Relaxed structures from a DFT study of an O vacancy holding one H in amorphous InGaZnO4

They can include metastable forms and reference structures, such as a clean host or a free molecule. Learned potentials proposed many of the starting structures, and made any amorphous part.

A periodic cell (Ga24HIn24O95Zn24, charge +1), relaxed in r2SCAN:
168
Lattice="12.9342 0 0 0 12.9342 0 0 0 12.9342" pbc="T T T"
O 1.077 1.367 0.053
O 11.613 8.493 0.1
O 0.45 11.248 0.086
O 1.999 4.359 0.185
In 7.773 8.732 0.196
In 10.285 11.8 0.212
O 12.027 3.246 0.267
O 5.399 11.326 0.55
In 10.14 3.997 0.647
O 8.251 5.148 0.801
Zn 3.813 3.75 0.912
O 0.958 6.89 0.901
O 8.712 2.367 1.024
O 10.835 6.023 0.961
O 2.721 9.515 1.05
Zn 7.076 3.557 1.099
Zn 7.161 11.364 1.413
O 10.919 0.353 1.469
Ga 1.637 10.947 1.499
Zn 2.158 1.317 1.636
O 4.608 7.49 1.564
Zn 12.052 1.955 1.695
Ga 10.838 8.812 1.743
O 2.778 12.405 1.739
O 9.117 8.089 1.788
In 4.687 9.74 1.775
O 6.736 9.45 1.949
Zn 12.464 6.24 2.034
In 2.506 7.587 1.976
Ga 8.913 6.273 2.13
O 10.621 10.607 2.089
O 5.659 3.847 2.357
O 3.081 2.773 2.568
O 10.606 3.006 2.731
O 0.415 1.008 2.777
In 9.305 1.227 2.799
O 8.151 12.174 2.8
Zn 12.056 12.251 2.778
In 5.251 5.854 2.858
O 11.87 7.965 3.041
O 0.532 10.902 2.968
O 7.262 6.488 3.14
O 3.073 5.844 3.15
O 5.257 0.43 3.344
Zn 4.962 2.364 3.348
O 12.925 4.878 3.319
Ga 3.707 12.368 3.318
Zn 7.431 8.474 3.485
In 1.902 4.149 3.645
O 4.13 10.614 3.616
O 9.759 5.86 3.752
O 2.364 8.604 3.753
O 10.551 0.002 4.106
In 9.768 10.953 4.147
Ga 6.837 12.609 4.166
In 11.178 4.278 4.295
In 0.419 9.232 4.257
O 7.733 1.309 4.375
Ga 0.903 1.031 4.515
O 2.664 0.289 4.624
O 8.955 9.023 4.583
In 10.632 7.628 4.778
Zn 7.7 5.585 4.891
O 6.042 8.813 4.854
O 1.188 2.741 5.046
O 5.412 5.831 4.992
Zn 2.492 6.767 4.992
Ga 3.434 9.529 5.088
O 11.553 9.847 5.095
O 0.602 7.287 5.217
O 5.017 2.79 5.34
Ga 6.293 10.536 5.531
O 12.804 0.115 5.694
O 2.725 4.812 5.723
O 11.046 2.869 5.854
O 8.108 3.991 5.888
Ga 4.55 4.528 5.934
O 11.039 5.81 6.044
O 3.71 7.888 5.955
O 1.711 10.056 5.992
In 3.848 1.083 6.131
Ga 5.535 7.515 6.117
O 5.779 0.282 6.196
In 10.778 0.655 6.16
In 7.069 2.151 6.202
O 4.5 10.592 6.247
O 7.395 6.809 6.386
O 9.919 11.533 6.364
Zn 1.02 11.868 6.551
Zn 8.371 8.481 6.704
Ga 9.623 3.496 6.85
In 12.867 6.407 6.882
O 10.414 8.256 6.865
Ga 11.077 10.059 6.926
H 5.872 12.594 6.936
In 1.517 3.415 6.964
O 9 1.711 7.115
O 7.288 10.057 7.149
O 2.711 12.573 7.394
O 3.341 2.465 7.65
O 5.32 4.715 7.62
Zn 9.962 6.435 7.731
Ga 1.252 9.415 7.725
O 12.727 10.7 7.801
Zn 8.629 11.313 7.82
Ga 3.749 11.1 7.858
O 0.691 1.819 8.025
O 0.631 4.893 8.016
O 5.573 7.779 8.067
O 6.168 1.956 8.249
O 0.491 7.87 8.207
O 9.758 4.597 8.334
O 11.003 0.486 8.488
Ga 4.864 3.189 8.54
In 6.846 6.135 8.461
O 8.563 7.408 8.671
O 10.203 10.284 8.715
O 5.287 11.516 8.721
Zn 2.203 0.945 8.775
O 2.692 9.88 8.771
Zn 9.147 1.195 9.017
In 6.097 9.525 9.046
O 7.983 12.58 9.092
Zn 6.089 0.289 9.187
Ga 12.327 1.586 9.275
In 11.631 11.605 9.527
Zn 0.348 4.438 9.849
O 11.755 3.19 9.921
In 9.53 8.679 10.014
Ga 10.055 3.947 10.07
Zn 0.106 7.54 10.058
O 0.087 0.076 10.214
O 8.959 2.534 10.322
O 4.383 3.463 10.254
O 7.024 5.208 10.276
O 7.762 9.814 10.256
O 3.027 0.744 10.434
O 11.169 7.416 10.371
O 1.411 3.052 10.758
O 0.791 9.159 10.912
O 4.926 9.629 10.879
O 0.53 5.931 11.031
In 2.854 9.243 10.954
In 7.945 11.706 11.04
Ga 3.121 2.454 11.111
O 5.967 12.687 11.184
Zn 5.841 4.166 11.35
O 11.134 10.768 11.419
O 9.988 5.027 11.558
O 2.967 11.237 11.691
Ga 4.793 11.301 11.732
In 1.522 12.716 11.719
O 9.293 0.118 11.774
Zn 7.967 6.005 11.759
O 3.157 7.247 11.915
O 9.093 7.667 11.89
Zn 8.484 1.843 12.055
Ga 10.773 6.821 12.129
Ga 12.564 9.804 12.16
Zn 5.427 1.227 12.301
O 6.67 2.648 12.302
O 6.486 7.384 12.266
Ga 1.731 6.047 12.377
Ga 0.734 3.122 12.482
Ga 4.827 6.85 12.681
O 3.815 2.06 12.793
O 4.917 5.039 12.88
O 8.384 10.738 12.917

A periodic cell (Ga24HIn24O95Zn24, charge +1), relaxed in HSE06:
168
Lattice="12.9342 0 0 0 12.9342 0 0 0 12.9342" pbc="T T T"
O 1.095 1.369 0.042
O 11.609 8.521 0.112
O 0.481 11.245 0.094
O 1.977 4.373 0.18
In 7.779 8.708 0.222
In 10.257 11.789 0.222
O 12.018 3.223 0.251
O 5.396 11.3 0.545
In 10.155 4.014 0.641
O 8.274 5.155 0.82
Zn 3.787 3.753 0.893
O 10.871 6.019 0.933
O 0.986 6.897 0.911
O 8.736 2.39 1.024
Zn 7.091 3.566 1.104
O 2.743 9.518 1.08
Zn 7.167 11.348 1.393
O 10.909 0.333 1.471
Ga 1.649 10.942 1.513
Zn 2.145 1.31 1.645
O 4.612 7.482 1.579
Zn 12.034 1.94 1.686
O 9.124 8.063 1.785
Ga 10.836 8.811 1.755
In 4.696 9.742 1.788
O 2.776 12.404 1.767
Zn 12.477 6.248 2.033
In 2.52 7.594 1.985
O 6.737 9.442 1.953
O 10.598 10.601 2.101
Ga 8.9 6.263 2.164
O 5.664 3.861 2.359
O 3.064 2.788 2.564
O 10.611 2.997 2.735
O 0.406 1.006 2.783
In 9.307 1.225 2.79
O 8.136 12.214 2.758
Zn 12.057 12.244 2.773
In 5.247 5.849 2.865
O 0.522 10.88 2.962
O 11.862 7.967 3.055
O 3.075 5.846 3.155
O 7.259 6.478 3.166
O 5.255 0.44 3.342
Zn 4.945 2.379 3.346
O 12.927 4.878 3.325
Ga 3.716 12.371 3.332
Zn 7.43 8.473 3.494
In 1.9 4.157 3.647
O 4.132 10.615 3.62
O 9.787 5.858 3.753
O 2.359 8.61 3.753
Ga 6.847 12.618 4.135
O 10.533 12.922 4.111
In 9.794 10.942 4.167
In 11.182 4.274 4.283
In 0.417 9.221 4.26
O 7.742 1.308 4.375
Ga 0.905 1.045 4.514
O 2.671 0.312 4.625
O 8.973 9.03 4.561
In 10.628 7.629 4.784
Zn 7.64 5.564 4.924
O 6.063 8.815 4.874
O 1.179 2.754 5.042
O 5.408 5.827 4.995
Zn 2.506 6.763 4.991
Ga 3.424 9.531 5.088
O 11.567 9.838 5.11
O 0.623 7.287 5.224
O 5.021 2.788 5.343
Ga 6.29 10.546 5.529
O 12.803 0.135 5.692
O 2.734 4.799 5.713
O 11.023 2.874 5.831
O 8.09 3.972 5.903
Ga 4.551 4.521 5.939
O 3.72 7.891 5.944
O 1.706 10.054 5.994
In 3.855 1.082 6.129
O 11.059 5.84 6.05
Ga 5.533 7.526 6.125
O 5.765 0.274 6.198
In 10.776 0.651 6.151
In 7.072 2.128 6.195
O 4.494 10.586 6.242
O 7.375 6.806 6.409
O 9.934 11.528 6.378
Zn 1.003 11.866 6.546
Zn 8.353 8.483 6.7
Ga 9.612 3.479 6.847
In 12.888 6.405 6.875
O 10.373 8.271 6.855
Ga 11.075 10.052 6.937
H 5.846 12.582 6.93
In 1.528 3.407 6.955
O 9.008 1.692 7.103
O 7.287 10.068 7.143
O 2.705 12.57 7.381
O 3.347 2.459 7.632
O 5.306 4.719 7.627
Zn 9.943 6.413 7.705
Ga 1.242 9.416 7.723
O 12.724 10.702 7.804
Ga 3.737 11.098 7.843
Zn 8.639 11.297 7.84
O 0.699 1.837 8.033
O 0.661 4.895 7.989
O 5.572 7.8 8.073
O 6.17 1.949 8.229
O 0.459 7.882 8.195
O 9.776 4.571 8.326
O 11.015 0.488 8.495
Ga 4.869 3.18 8.525
In 6.816 6.154 8.48
O 8.564 7.373 8.679
O 10.222 10.275 8.737
O 5.279 11.519 8.693
Zn 2.2 0.933 8.765
O 2.685 9.878 8.76
Zn 9.154 1.189 9.011
In 6.087 9.547 9.035
O 7.992 12.575 9.107
Zn 6.102 0.279 9.179
Ga 12.335 1.591 9.277
In 11.636 11.611 9.529
Zn 0.384 4.442 9.83
O 11.777 3.2 9.916
In 9.513 8.658 9.999
Ga 10.075 3.943 10.069
Zn 0.101 7.559 10.059
O 0.093 0.075 10.207
O 4.391 3.421 10.24
O 7.77 9.828 10.204
O 8.997 2.521 10.327
O 6.989 5.23 10.282
O 3.005 0.735 10.433
O 11.169 7.446 10.401
O 1.42 3.059 10.765
O 0.797 9.165 10.927
In 2.852 9.251 10.943
O 4.916 9.643 10.853
O 0.577 5.947 10.997
In 7.928 11.691 11.043
Ga 3.115 2.439 11.104
O 5.957 12.676 11.186
Zn 5.816 4.163 11.349
O 11.165 10.822 11.441
O 9.975 5.03 11.549
Zn 7.971 6.008 11.75
O 2.962 11.235 11.686
Ga 4.783 11.295 11.736
In 1.514 12.711 11.718
O 9.231 0.096 11.824
O 3.165 7.267 11.919
O 9.083 7.676 11.884
Zn 8.49 1.854 12.059
Ga 10.76 6.84 12.138
Ga 12.568 9.82 12.169
Zn 5.44 1.238 12.293
O 6.676 2.659 12.309
O 6.484 7.389 12.29
Ga 1.736 6.063 12.372
Ga 0.733 3.122 12.482
Ga 4.825 6.855 12.69
O 3.823 2.066 12.776
O 4.896 5.047 12.872
O 8.38 10.698 12.9

A periodic cell (Ga24HIn24O95Zn24, charge +1), relaxed in r2SCAN:
168
Lattice="12.9342 0 0 0 12.9342 0 0 0 12.9342" pbc="T T T"
O 1.105 1.397 0.05
O 12.077 3.22 0.107
O 11.54 8.54 0.121
O 0.404 11.285 0.12
In 7.702 8.808 0.22
O 8.33 10.861 0.151
O 1.996 4.427 0.264
In 10.276 11.809 0.264
In 10.265 4.086 0.622
O 5.407 11.296 0.6
Zn 3.876 3.778 0.823
O 8.273 5.219 0.789
O 0.926 7 0.839
O 8.864 2.493 0.949
O 10.868 6.092 0.93
Zn 7.167 3.581 1.114
O 2.665 9.522 1.058
O 10.961 0.376 1.486
Zn 12.246 1.889 1.506
O 4.572 7.467 1.506
Zn 2.274 1.269 1.587
Ga 1.594 10.96 1.561
Zn 7.112 11.309 1.646
O 9.072 8.157 1.806
Ga 10.786 8.859 1.792
In 4.613 9.748 1.814
O 2.802 12.353 1.821
Zn 12.469 6.347 2.006
In 2.484 7.571 1.975
O 6.649 9.381 2.007
Ga 8.875 6.34 2.136
O 5.622 3.943 2.215
O 10.566 10.654 2.165
O 3.138 2.764 2.492
O 10.853 3.091 2.61
In 9.525 1.458 2.737
O 0.495 0.948 2.753
In 5.256 5.909 2.871
Zn 12.051 12.293 2.894
O 5.305 0.489 3.041
O 0.469 10.875 3.009
O 3.092 5.86 3.141
O 11.811 7.986 3.078
O 0.111 4.997 3.229
O 7.249 6.585 3.169
Zn 5.011 2.418 3.252
O 7.895 11.77 3.335
Ga 3.804 12.375 3.381
In 1.95 4.119 3.532
Zn 7.4 8.574 3.6
O 7.701 1.77 3.73
O 9.787 5.869 3.685
O 2.281 8.589 3.745
O 4.09 10.581 3.709
Ga 6.838 0.124 4.111
O 10.495 0.087 4.133
In 11.355 4.31 4.209
In 0.345 9.179 4.285
In 9.73 10.97 4.26
Ga 1.051 1.035 4.484
O 2.843 0.392 4.686
O 8.939 8.977 4.737
In 10.57 7.553 4.846
O 1.04 2.803 4.909
Zn 7.707 5.675 4.887
O 5.501 5.764 4.994
Zn 2.433 6.629 4.998
O 6.072 8.94 5.029
Ga 3.318 9.437 5.12
O 11.493 9.795 5.16
O 5.26 2.653 5.266
O 0.584 7.228 5.269
O 5.695 12.293 5.454
O 12.886 0.097 5.62
O 2.863 4.662 5.624
H 7.676 0.435 5.811
O 11.173 2.917 5.785
O 8.319 4.14 5.816
O 3.718 7.744 5.84
In 7.45 2.262 5.918
Ga 4.683 4.381 5.871
O 11.046 5.632 5.95
O 1.604 9.969 6.034
Ga 5.984 10.531 5.983
In 4.266 0.814 6.243
In 10.885 0.77 6.172
Ga 5.521 7.501 6.156
O 9.945 11.569 6.396
O 7.368 6.838 6.45
O 4.258 10.263 6.533
Zn 1.051 11.834 6.53
In 1.552 3.356 6.828
Ga 9.905 3.868 6.795
Zn 8.363 8.502 6.799
In 12.754 6.345 6.906
O 10.473 8.156 6.992
Ga 11.041 10.033 6.98
O 9.198 2.058 7.181
O 7.269 10.117 7.295
O 2.762 12.477 7.414
O 3.33 2.368 7.499
O 5.486 4.493 7.567
O 5.812 1.433 7.761
Ga 1.13 9.368 7.776
O 12.67 10.702 7.844
Zn 8.612 11.438 7.811
O 0.749 4.865 7.933
O 0.672 1.815 7.979
O 5.513 7.711 8.129
Ga 3.619 10.978 8.087
O 0.367 7.816 8.237
Ga 4.904 2.95 8.367
O 9.934 4.86 8.401
Zn 10.119 6.784 8.442
O 11.004 0.503 8.455
In 6.893 6.121 8.453
Zn 2.224 0.96 8.652
O 10.124 10.34 8.741
O 8.405 7.688 8.817
O 2.5 9.8 8.925
O 5.19 11.28 8.916
Zn 9.149 1.285 8.953
Zn 6.05 0.04 9.061
In 6.106 9.363 9.242
O 7.992 12.659 9.151
Ga 12.328 1.598 9.253
In 11.577 11.643 9.54
Zn 0.451 4.448 9.766
O 11.825 3.227 9.882
O 4.668 3.088 10.144
Ga 10.138 4.005 10.064
Zn 0.044 7.541 10.101
O 11.038 7.438 10.242
In 9.472 8.932 10.206
O 12.92 0.111 10.282
O 9.005 2.615 10.287
O 7.129 5.211 10.255
O 2.93 0.689 10.361
O 7.653 9.916 10.53
O 1.585 3.172 10.743
Ga 3.217 2.373 11.019
O 0.46 5.913 11.034
O 0.703 9.133 10.986
O 4.861 9.529 11.039
In 2.771 9.229 11.083
In 7.885 11.851 11.164
O 5.898 12.679 11.187
Zn 5.933 4.109 11.254
O 11.037 10.724 11.418
O 10.032 5.095 11.544
O 2.943 11.249 11.731
In 1.49 12.721 11.706
O 9.35 0.166 11.808
Zn 7.95 6.051 11.797
Ga 4.778 11.26 11.788
O 3.113 7.233 11.892
O 9.08 7.744 11.941
Zn 8.585 1.93 12.026
Ga 10.739 6.864 12.116
Ga 12.515 9.84 12.214
Zn 5.483 1.251 12.303
O 6.741 2.647 12.329
O 6.484 7.4 12.262
Ga 0.837 3.173 12.44
Ga 1.688 6.066 12.371
O 4.868 5.023 12.624
Ga 4.809 6.843 12.617
O 3.829 2.047 12.741

A periodic cell (Ga24HIn24O95Zn24, charge +1), relaxed in HSE06:
168
Lattice="12.9342 0 0 0 12.9342 0 0 0 12.9342" pbc="T T T"
O 1.119 1.397 0.042
O 12.077 3.209 0.107
O 11.538 8.561 0.119
O 8.325 10.818 0.135
O 0.441 11.279 0.126
O 1.988 4.436 0.24
In 7.718 8.778 0.249
In 10.253 11.801 0.271
In 10.281 4.101 0.618
O 5.403 11.277 0.618
Zn 3.857 3.783 0.81
O 8.29 5.232 0.8
O 0.959 6.996 0.85
O 8.888 2.519 0.943
O 10.912 6.085 0.892
Zn 7.175 3.596 1.106
O 2.691 9.527 1.085
O 10.949 0.363 1.488
Zn 12.236 1.881 1.505
O 4.575 7.457 1.523
Zn 2.263 1.267 1.594
Ga 1.609 10.956 1.573
Zn 7.128 11.279 1.642
O 9.086 8.131 1.798
Ga 10.791 8.854 1.792
In 4.624 9.744 1.835
O 2.799 12.357 1.849
Zn 12.485 6.349 2.003
In 2.498 7.579 1.984
O 6.649 9.361 2.011
O 5.63 3.947 2.224
Ga 8.853 6.333 2.167
O 10.548 10.647 2.165
O 3.118 2.782 2.491
O 10.856 3.1 2.619
In 9.545 1.472 2.728
O 0.489 0.95 2.761
In 5.251 5.898 2.877
Zn 12.052 12.289 2.891
O 5.301 0.502 3.047
O 0.462 10.86 3.001
O 3.091 5.859 3.141
O 11.812 7.987 3.082
O 0.107 4.992 3.237
O 7.239 6.576 3.19
Zn 4.984 2.43 3.253
O 7.885 11.752 3.345
Ga 3.812 12.377 3.394
In 1.942 4.128 3.542
Zn 7.393 8.571 3.614
O 7.734 1.741 3.72
O 9.795 5.875 3.688
O 2.286 8.612 3.737
O 4.101 10.585 3.714
Ga 6.833 0.118 4.092
O 10.487 0.081 4.138
In 11.342 4.335 4.21
In 0.348 9.174 4.282
In 9.729 10.968 4.263
Ga 1.061 1.04 4.485
O 2.854 0.402 4.693
O 8.951 8.981 4.713
In 10.572 7.568 4.847
O 1.061 2.802 4.915
Zn 7.673 5.67 4.918
O 5.487 5.761 4.994
Zn 2.468 6.625 4.993
O 6.082 8.945 5.048
Ga 3.311 9.444 5.119
O 11.503 9.78 5.165
O 5.27 2.659 5.269
O 0.634 7.241 5.266
O 5.696 12.294 5.446
O 12.888 0.116 5.623
O 2.868 4.657 5.62
H 7.614 0.457 5.843
O 11.165 2.937 5.771
O 8.323 4.13 5.822
O 3.725 7.759 5.839
In 7.464 2.264 5.873
Ga 4.681 4.378 5.878
O 11.092 5.694 5.929
O 1.599 9.974 6.034
Ga 5.979 10.538 5.987
In 4.278 0.815 6.245
In 10.89 0.77 6.16
Ga 5.515 7.516 6.166
O 9.944 11.556 6.398
O 7.334 6.834 6.472
O 4.252 10.27 6.524
Zn 1.037 11.835 6.533
In 1.563 3.346 6.826
Ga 9.895 3.827 6.807
Zn 8.344 8.498 6.797
In 12.812 6.335 6.875
O 10.418 8.182 6.987
Ga 11.032 10.03 6.98
O 9.209 2.026 7.153
O 7.264 10.12 7.292
O 2.756 12.476 7.408
O 3.33 2.367 7.482
O 5.467 4.494 7.576
O 5.775 1.417 7.781
Ga 1.117 9.365 7.767
O 12.66 10.699 7.844
Zn 8.616 11.419 7.831
O 0.776 4.862 7.913
O 0.681 1.826 7.987
O 5.502 7.731 8.143
Ga 3.601 10.976 8.072
O 0.331 7.823 8.213
Ga 4.893 2.945 8.366
O 9.972 4.831 8.386
Zn 10.114 6.762 8.406
O 11.017 0.501 8.456
In 6.849 6.137 8.475
Zn 2.231 0.955 8.646
O 8.401 7.639 8.815
O 10.136 10.337 8.765
Zn 9.151 1.276 8.94
O 2.49 9.791 8.91
O 5.171 11.277 8.896
Zn 6.049 0.025 9.069
In 6.073 9.384 9.242
O 7.992 12.657 9.161
Ga 12.339 1.594 9.254
In 11.582 11.643 9.54
Zn 0.48 4.449 9.753
O 11.848 3.226 9.883
O 4.647 3.088 10.138
Ga 10.164 3.997 10.064
Zn 0.032 7.557 10.09
O 11.028 7.438 10.242
In 9.439 8.894 10.169
O 12.931 0.101 10.271
O 9.042 2.602 10.28
O 7.093 5.224 10.26
O 2.913 0.689 10.366
O 7.657 9.926 10.465
O 1.585 3.168 10.748
Ga 3.208 2.367 11.022
O 0.505 5.932 10.998
O 0.707 9.134 10.994
O 4.849 9.541 11.03
In 2.768 9.236 11.067
In 7.872 11.829 11.161
O 5.893 12.657 11.206
Zn 5.901 4.111 11.254
O 11.075 10.788 11.444
O 10.024 5.094 11.534
O 2.938 11.248 11.725
In 1.485 12.718 11.705
Zn 7.947 6.056 11.79
Ga 4.767 11.25 11.814
O 9.281 0.15 11.864
O 3.126 7.252 11.894
O 9.075 7.753 11.928
Zn 8.586 1.943 12.023
Ga 10.729 6.872 12.108
Ga 12.523 9.857 12.218
Zn 5.495 1.257 12.297
O 6.743 2.658 12.327
O 6.483 7.41 12.281
Ga 0.834 3.172 12.438
Ga 1.698 6.082 12.359
O 4.865 5.037 12.637
Ga 4.81 6.853 12.63
O 3.84 2.054 12.731

A periodic cell (Ga24HIn24O95Zn24, charge +1), relaxed in r2SCAN:
168
Lattice="12.9342 0 0 0 12.9342 0 0 0 12.9342" pbc="T T T"
O 1.077 1.393 0.038
O 11.613 8.457 0.074
O 8.378 10.809 0.06
O 0.416 11.246 0.088
O 12.022 3.224 0.242
O 1.985 4.4 0.234
In 7.78 8.788 0.217
In 10.29 11.797 0.243
O 5.436 11.34 0.467
In 10.172 4.02 0.705
O 8.256 5.18 0.806
Zn 3.842 3.775 0.886
O 0.989 6.961 0.941
O 8.745 2.4 1.033
O 10.859 6.035 0.966
Zn 7.095 3.572 1.095
O 2.671 9.52 1.054
O 10.935 0.348 1.499
O 4.575 7.484 1.522
In 4.683 9.713 1.535
Ga 1.589 10.953 1.518
Zn 7.146 11.394 1.499
Zn 2.167 1.356 1.603
Zn 12.105 1.934 1.675
Ga 10.852 8.791 1.75
O 2.755 12.406 1.702
O 9.115 8.116 1.799
Zn 12.483 6.263 2.03
O 6.7 9.467 1.98
Ga 8.868 6.311 2.149
In 2.509 7.619 2.079
O 10.637 10.589 2.107
O 5.639 3.918 2.302
O 3.107 2.782 2.553
O 10.677 3.007 2.729
O 0.461 0.982 2.783
In 9.355 1.254 2.811
Zn 12.054 12.258 2.848
In 5.263 5.901 2.891
O 8.135 12.134 2.94
O 0.519 10.89 3.003
O 11.874 7.955 3.067
O 5.325 0.502 3.199
O 0.041 4.873 3.249
O 3.091 5.89 3.216
O 7.241 6.558 3.171
Ga 3.745 12.521 3.215
Zn 5.001 2.437 3.347
O 4.316 10.728 3.463
In 1.925 4.141 3.629
Zn 7.379 8.533 3.568
O 9.697 5.832 3.751
O 2.472 8.809 3.773
H 5.224 10.782 3.83
O 10.575 12.93 4.141
In 9.735 10.946 4.182
Ga 6.829 12.782 4.247
O 7.804 1.463 4.273
In 11.258 4.278 4.283
In 0.432 9.21 4.295
Ga 0.984 1.03 4.521
O 2.775 0.333 4.622
O 8.947 8.999 4.652
In 10.598 7.588 4.822
Zn 7.795 5.626 4.912
O 5.981 8.857 4.94
O 1.107 2.772 5.015
O 5.418 5.855 5.022
Zn 2.579 6.652 5.089
O 0.754 7.285 5.214
O 11.549 9.749 5.156
O 5.093 2.799 5.311
Ga 3.385 9.426 5.282
O 12.867 0.107 5.689
O 2.787 4.729 5.718
Ga 6.35 10.573 5.724
O 11.089 2.898 5.881
Ga 4.622 4.495 5.942
O 11.181 5.771 5.871
O 6.043 0.238 6.03
O 8.137 4.053 5.969
O 3.706 7.807 6.096
O 1.683 10.026 6.077
In 10.833 0.695 6.177
In 4.107 0.945 6.158
In 7.15 2.161 6.185
Ga 5.562 7.498 6.177
O 4.457 10.613 6.238
O 7.406 6.817 6.431
O 9.955 11.518 6.38
Zn 1.04 11.87 6.61
In 12.893 6.374 6.833
In 1.563 3.361 6.94
Ga 9.697 3.615 6.874
Zn 8.422 8.428 6.866
O 10.46 8.163 6.987
Ga 11.075 10.013 6.971
O 9.067 1.796 7.136
O 7.306 10.021 7.277
O 2.772 12.533 7.404
O 3.396 2.382 7.594
O 5.36 4.677 7.64
Ga 1.196 9.396 7.8
Zn 8.645 11.343 7.808
O 12.709 10.7 7.854
Ga 3.752 11.039 7.909
O 0.732 1.795 8.045
O 0.722 4.888 7.991
O 5.574 7.729 8.133
O 6.168 1.886 8.18
O 0.434 7.831 8.212
O 9.878 4.736 8.376
Zn 10.165 6.665 8.361
O 11.025 0.504 8.483
Ga 4.891 3.13 8.515
In 6.903 6.103 8.464
Zn 2.291 0.95 8.735
O 10.179 10.298 8.741
O 8.475 7.568 8.816
O 2.669 9.827 8.807
Zn 6.118 0.131 8.902
O 5.235 11.364 8.882
Zn 9.15 1.222 9.005
O 8.021 12.58 9.107
In 6.133 9.412 9.182
Ga 12.356 1.59 9.287
In 11.594 11.633 9.549
Zn 0.393 4.479 9.825
O 11.806 3.209 9.911
Ga 10.11 3.959 10.084
Zn 0.054 7.521 10.065
O 4.434 3.399 10.234
O 11.061 7.34 10.202
In 9.51 8.849 10.17
O 0.027 0.085 10.282
O 8.995 2.562 10.317
O 7.093 5.207 10.29
O 2.992 0.748 10.447
O 7.706 9.873 10.457
O 1.456 3.131 10.773
O 0.746 9.142 10.898
In 2.821 9.223 10.97
O 4.899 9.558 10.98
Ga 3.134 2.458 11.108
O 0.428 5.942 11.11
In 7.893 11.814 11.108
O 5.936 12.725 11.121
Zn 5.884 4.147 11.309
O 11.07 10.695 11.412
O 10.022 5.036 11.574
Ga 4.787 11.325 11.636
O 2.953 11.232 11.671
In 1.516 12.723 11.722
O 9.342 0.145 11.787
Zn 7.96 6.037 11.797
O 3.135 7.234 11.88
O 9.126 7.692 11.932
Zn 8.537 1.883 12.062
Ga 10.779 6.777 12.108
Zn 5.44 1.253 12.246
Ga 12.548 9.798 12.166
O 6.706 2.654 12.305
O 6.498 7.407 12.305
Ga 1.705 6.08 12.413
Ga 0.741 3.164 12.482
Ga 4.818 6.843 12.638
O 3.827 2.071 12.791
O 4.907 5.036 12.781
